Relaxed crystal structures

KBaCu2P2 (P-3m1), relaxed in r2SCAN:
{"group": "P-3m1", "cell": {"a": 4.021, "c": 9.839}, "sites": [["Ba", "1a", 0, 0, 0], ["K", "1b", 0, 0, 0.5], ["Cu", "2d", "1/3", "2/3", 0.2483], ["P", "2d", "2/3", "1/3", 0.2413]]}

BaMo2P2 (Immm), relaxed in r2SCAN:
{"group": "Immm", "cell": {"a": 3.636, "b": 4.086, "c": 14.005}, "sites": [["Ba", "2a", 0, 0, 0], ["Mo", "4j", 0.5, 0, 0.2447], ["P", "4i", 0, 0, 0.3616]]}

BaMoOsP2 (I-4m2), relaxed in r2SCAN:
{"group": "I-4m2", "cell": {"a": 4.023, "c": 12.769}, "sites": [["Ba", "2a", 0, 0, 0], ["Mo", "2c", 0, 0.5, 0.25], ["Os", "2d", 0, 0.5, 0.75], ["P", "4e", 0, 0, 0.3503]]}

BaSrSn2P2 (P4mm), relaxed in r2SCAN:
{"group": "P4mm", "cell": {"a": 4.506, "c": 9.087}, "sites": [["Sn", "1a", 0, 0, 0.055], ["P", "1a", 0, 0, 0.3245], ["Ba", "1a", 0, 0, 0.6739], ["Sn", "1b", 0.5, 0.5, 0.9467], ["P", "1b", 0.5, 0.5, 0.6758], ["Sr", "1b", 0.5, 0.5, 0.3323]]}

BaTaMoP2 (I-4m2), relaxed in r2SCAN:
{"group": "I-4m2", "cell": {"a": 3.88, "c": 14.256}, "sites": [["Ba", "2a", 0, 0, 0], ["Mo", "2c", 0, 0.5, 0.25], ["Ta", "2d", 0, 0.5, 0.75], ["P", "4e", 0, 0, 0.3651]]}

BaTaOsP2 (I-4m2), relaxed in r2SCAN:
{"group": "I-4m2", "cell": {"a": 3.942, "c": 13.541}, "sites": [["Ba", "2a", 0, 0, 0], ["Ta", "2c", 0, 0.5, 0.25], ["Os", "2d", 0, 0.5, 0.75], ["P", "4e", 0, 0, 0.3598]]}

BaP (Fm-3m), relaxed in r2SCAN:
{"group": "Fm-3m", "cell": {"a": 6.596}, "sites": [["Ba", "4a", 0, 0, 0], ["P", "4b", 0.5, 0.5, 0.5]]}

BaMoOsP2 (I-4m2), relaxed in BEEF-vdW:
{"group": "I-4m2", "cell": {"a": 4.059, "c": 12.653}, "sites": [["Ba", "2a", 0, 0, 0], ["Mo", "2c", 0, 0.5, 0.25], ["Os", "2d", 0, 0.5, 0.75], ["P", "4e", 0, 0, 0.3515]]}

BaZr2P3 (P-3m1), relaxed in r2SCAN:
{"group": "P-3m1", "cell": {"a": 3.882, "c": 10.335}, "sites": [["Ba", "1a", 0, 0, 0], ["P", "2d", "1/3", "2/3", 0.2144], ["Zr", "2d", "2/3", "1/3", 0.3549], ["P", "1b", 0, 0, 0.5]]}
